Relaxed surfaces of HfWNb8C8H2 (Cm)

Miller indices refer to the conventional cell with roughly a = 10.0 Å, b = 4.5 Å, c = 10.0 Å, beta = 90.1°. A slab's termination, or an adsorbate's site, needn't be the most stable one. Unless it was free, the lattice is the bulk crystal's, which may come from another functional.

A (010) slab (40 C, 10 H, 5 Hf, 40 Nb and 5 W atoms), relaxed in r2SCAN:
100
Lattice="9.9418 0 0 -0.0364 9.9864 0 0 0 23.9482" pbc="T T F"
C 6.948 1.032 7.415
C 3.952 2.019 7.414
C 0.965 2.951 7.413
C 7.887 4.029 7.398
C 2.018 5.956 7.408
C 9.028 7.022 7.404
C 5.937 7.963 7.43
C 2.849 8.934 7.428
Hf 7.886 9 7.517
Nb 2.059 1.004 7.609
Nb 8.888 2.146 7.63
Nb 5.96 2.901 7.611
Nb 2.835 3.953 7.625
Nb -0.018 4.974 7.615
H 5 5.056 7.643
Nb 7.099 6.049 7.627
Nb 3.958 7.089 7.632
Nb 4.932 9.981 7.616
H 9.854 0.194 7.667
W 1.055 7.743 7.745
H 4.927 0.099 9.627
Nb 9.895 0.005 9.734
C 1.953 1.012 9.714
C 8.898 1.993 9.727
C 5.97 2.996 9.717
C 2.969 3.963 9.729
H -0.003 4.984 9.724
Nb 4.961 4.983 9.739
C 6.929 6.024 9.725
C 3.971 6.97 9.723
C 7.9 8.948 9.701
Nb 6.946 0.998 9.759
Nb 3.959 2.023 9.752
Nb 0.974 2.964 9.771
Nb 7.911 4.002 9.769
Nb 2.012 5.952 9.776
Nb 8.937 7.003 9.768
W 5.992 7.918 9.772
C 0.981 7.985 9.773
Hf 2.945 8.989 9.765
H 9.896 0.073 11.974
Nb 2.032 1.003 11.974
C 6.933 1.015 11.974
C 3.946 2.001 11.974
Nb 8.919 2.052 11.974
Nb 5.951 2.939 11.974
C 0.996 2.972 11.974
Nb 2.909 3.968 11.974
C 7.926 3.981 11.974
H 4.964 5.001 11.974
Nb 9.923 4.984 11.974
C 1.971 5.999 11.974
Nb 7.011 5.999 11.974
Nb 3.965 7.029 11.974
C 8.932 6.988 11.974
W 1.005 7.844 11.974
C 5.951 7.981 11.974
C 2.905 8.939 11.974
Hf 7.886 8.99 11.974
Nb 4.924 9.978 11.974
Nb 9.895 0.005 14.215
C 1.953 1.012 14.234
Nb 6.946 0.998 14.189
Nb 3.959 2.023 14.196
C 8.898 1.993 14.221
Nb 0.974 2.964 14.177
C 5.97 2.996 14.231
C 2.969 3.963 14.22
Nb 7.911 4.002 14.179
H -0.003 4.984 14.225
Nb 4.961 4.983 14.209
Nb 2.012 5.952 14.173
C 6.929 6.024 14.223
C 3.971 6.97 14.225
Nb 8.937 7.003 14.18
W 5.992 7.918 14.177
C 0.981 7.985 14.176
C 7.9 8.948 14.247
Hf 2.945 8.989 14.183
H 4.927 0.099 14.321
W 1.055 7.743 16.203
H 9.854 0.194 16.281
Nb 2.059 1.004 16.339
Nb 8.888 2.146 16.318
Nb 5.96 2.901 16.337
Nb 2.835 3.953 16.324
Nb -0.018 4.974 16.334
H 5 5.056 16.305
Nb 7.099 6.049 16.321
Nb 3.958 7.089 16.317
Nb 4.932 9.981 16.332
Hf 7.886 9 16.432
C 6.948 1.032 16.533
C 3.952 2.019 16.534
C 0.965 2.951 16.535
C 7.887 4.029 16.55
C 2.018 5.956 16.541
C 9.028 7.022 16.544
C 5.937 7.963 16.518
C 2.849 8.934 16.52

A (201) slab (24 C, 6 H, 3 Hf, 24 Nb and 3 W atoms), relaxed in r2SCAN with the first 20 atoms held:
60
Lattice="4.4741 0 0 -2.2371 11.1715 0 0 0 26.228" pbc="T T F"
Nb 2.237 4.454 11.944
C 0 0.012 12.009
W 2.237 0.163 11.979
C 2.237 2.241 12.003
C 0 4.479 12.005
Nb 0 6.633 12.022
C 2.237 6.704 11.99
H 0 8.837 12.008
Nb 2.237 8.936 11.989
Nb 0 2.27 12.092
C 2.237 0.019 14.188
C 0 2.256 14.247
Nb 0 4.482 14.228
H 2.237 4.461 14.245
C 0 6.71 14.237
Nb 2.237 6.77 14.205
C 2.237 8.915 14.212
Hf 2.237 11.151 14.179
Nb 2.237 2.186 14.268
Nb 0 8.948 14.284
C 0 4.527 7.442
C 2.237 2.254 7.486
C 0 8.925 7.507
C 2.237 11.149 7.496
Nb 2.237 0.038 7.72
Nb 0 2.23 7.672
Nb 2.237 4.343 7.691
Nb 0 6.717 7.688
H 2.237 6.714 7.65
W 2.237 9.121 7.745
H 0 2.227 9.731
C 0 6.681 9.745
C 2.237 8.994 9.74
C 2.237 0.025 9.797
Nb 2.237 2.239 9.8
Nb 0 4.492 9.782
C 2.237 4.477 9.777
Nb 2.237 6.696 9.824
Hf 0 8.941 9.802
Nb 0 0.045 9.865
Nb 2.237 0.032 16.429
W 0 2.331 16.382
Nb 0 6.702 16.401
C 0 8.942 16.442
Nb 2.237 8.911 16.434
C 2.237 2.242 16.477
C 0 4.447 16.466
Nb 2.237 4.465 16.466
C 2.237 6.715 16.453
H 2.237 11.102 16.478
Nb 0 4.376 18.543
Nb 2.237 6.729 18.505
Nb 0 9.062 18.53
Nb 2.237 11.165 18.497
Hf 2.237 2.207 18.642
H 0 6.699 18.585
C 0 2.259 18.691
C 2.237 4.542 18.749
C 0 11.14 18.723
C 2.237 8.905 18.773

A (10-2) slab (40 C, 10 H, 5 Hf, 40 Nb and 5 W atoms), relaxed in r2SCAN with the first 20 atoms held:
100
Lattice="4.4741 0 0 0 22.218 0 0 0 24.2003" pbc="T T F"
Nb 0 2.201 12.024
Nb 2.237 13.334 11.999
C 2.237 15.588 12.049
H 0 17.792 11.969
C 0 0.016 12.081
C 2.237 2.222 12.094
Nb 2.237 4.377 12.104
C 0 4.466 12.075
Nb 0 6.685 12.086
H 2.237 6.667 12.064
C 0 8.908 12.079
Nb 2.237 8.969 12.055
C 2.237 11.119 12.079
Nb 0 11.152 12.139
C 0 13.366 12.07
Nb 0 15.515 12.083
Nb 2.237 17.811 12.067
Hf 0 20.064 12.051
C 2.237 20.056 12.091
W 2.237 0.047 12.232
C 0 0.026 7.512
C 2.237 2.296 7.502
C 2.237 6.661 7.544
C 0 13.376 7.508
C 0 17.737 7.527
C 0 8.913 7.609
C 2.237 11.069 7.551
C 2.237 19.998 7.567
Nb 2.237 -0.001 7.684
H 0 4.441 7.738
Hf 0 6.765 7.652
H 2.237 15.563 7.697
Nb 2.237 17.897 7.737
Nb 0 20.048 7.725
Nb 0 2.118 7.752
Nb 2.237 4.466 7.797
W 2.237 8.935 7.844
Nb 0 11.084 7.774
Nb 2.237 13.166 7.757
Nb 0 15.553 7.767
H 2.237 0.003 9.647
C 0 2.267 9.846
Nb 2.237 6.642 9.846
C 0 6.679 9.835
C 2.237 8.897 9.839
H 0 11.111 9.803
C 2.237 13.347 9.838
C 0 15.544 9.816
Nb 0 17.792 9.803
C 2.237 17.827 9.825
C 0 20.024 9.809
Nb 0 0.002 9.855
Hf 2.237 2.228 9.861
C 2.237 4.428 9.85
Nb 0 8.828 9.917
Nb 2.237 11.122 9.882
Nb 0 13.356 9.856
Nb 2.237 15.579 9.909
Nb 2.237 19.993 9.907
W 0 4.493 9.969
Nb 0 4.501 14.24
Nb 0 8.931 14.248
Hf 2.237 15.601 14.239
C 2.237 0.029 14.321
Nb 2.237 2.263 14.295
C 2.237 4.47 14.323
C 0 6.667 14.333
Nb 2.237 6.705 14.332
C 2.237 8.957 14.317
C 0 11.154 14.311
Nb 2.237 11.155 14.289
Nb 0 13.364 14.285
C 0 15.623 14.334
C 2.237 17.775 14.337
C 0 20.027 14.348
Nb 2.237 19.991 14.262
Nb 0 22.205 14.309
H 0 2.242 14.369
W 0 17.839 14.428
H 2.237 13.355 14.482
Nb 2.237 0.163 16.399
Nb 0 2.263 16.419
Nb 2.237 4.444 16.406
Nb 0 6.592 16.41
H 0 8.907 16.447
Nb 2.237 8.933 16.384
W 2.237 13.381 16.377
Nb 0 15.555 16.411
Nb 2.237 17.677 16.437
Nb 0 20.022 16.406
Hf 0 11.255 16.498
H 2.237 20.023 16.462
C 2.237 2.248 16.627
C 0 4.489 16.574
C 2.237 6.748 16.603
C 0 13.387 16.582
C 2.237 15.561 16.588
C 0 17.846 16.629
C 0 22.201 16.645
C 2.237 11.132 16.655

A (20-3) slab (32 C, 8 H, 4 Hf, 32 Nb and 4 W atoms), relaxed in r2SCAN with the first 31 atoms held:
80
Lattice="4.4741 0 0 2.2371 17.9174 0 0 0 25.8229" pbc="T T F"
C 4.474 16.831 10.857
Nb 2.237 16.871 10.913
C 2.237 14.637 11.133
Nb 4.474 14.695 11.101
Nb 2.237 12.433 11.417
H 4.474 12.413 11.397
Nb 4.474 10.146 11.723
C 2.237 10.23 11.683
Nb 2.237 7.976 11.915
C 4.474 8.006 11.982
C 2.237 5.816 12.243
W 4.474 5.865 12.39
Hf 2.237 3.659 12.485
C 4.474 3.656 12.525
H 2.237 1.394 12.686
Nb 4.474 1.426 12.782
C 2.237 17.135 13.041
Nb 4.474 17.067 13.084
Nb 2.237 14.892 13.273
C 4.474 14.933 13.338
C 2.237 12.704 13.628
Nb 4.474 12.744 13.683
C 4.474 10.51 13.904
Nb 2.237 10.568 13.872
H 2.237 8.285 14.168
Nb 4.474 8.306 14.187
Nb 2.237 6.018 14.494
C 4.474 6.103 14.454
Nb 4.474 3.849 14.685
C 2.237 3.879 14.752
C 4.474 1.688 15.014
C 4.478 7.252 7.431
Nb 2.237 7.165 7.618
C 2.238 5.165 7.736
Nb 4.474 5.162 7.935
C 4.475 2.973 8.045
Nb 2.238 3.032 8.212
C 2.237 0.764 8.287
Nb 4.474 0.927 8.482
H 2.236 16.577 8.711
C 4.474 14.403 8.794
Nb 4.474 16.58 8.798
C 2.237 12.137 9.107
Nb 2.237 14.23 9.071
Nb 4.474 12.188 9.351
C 4.475 10.046 9.47
Hf 4.475 7.877 9.615
C 2.237 7.817 9.66
W 2.237 10.11 9.677
H 4.468 5.491 9.885
Nb 2.239 5.514 10.038
C 2.237 3.325 10.277
Nb 4.474 3.301 10.379
Nb 2.237 1.11 10.548
C 4.474 1.153 10.561
W 2.237 1.749 15.124
Hf 2.238 17.43 15.212
C 4.475 17.457 15.303
Nb 4.475 15.224 15.532
H 2.235 15.217 15.705
Nb 2.238 13.018 15.787
C 4.475 13.009 15.817
Nb 4.474 10.713 16.06
C 2.237 10.819 16.153
Nb 2.238 8.494 16.333
Nb 4.474 6.461 16.522
C 4.474 8.551 16.505
Nb 2.237 4.143 16.814
C 2.237 6.328 16.801
H 4.474 4.154 16.881
Nb 4.474 1.842 17.125
C 2.237 2.024 17.308
Nb 4.475 17.655 17.372
C 2.238 17.682 17.545
W 2.239 15.517 17.58
C 4.476 15.534 17.805
Hf 4.476 13.393 17.952
C 2.239 13.282 18.116
Nb 2.239 11.264 18.17
H 4.47 11.265 18.2
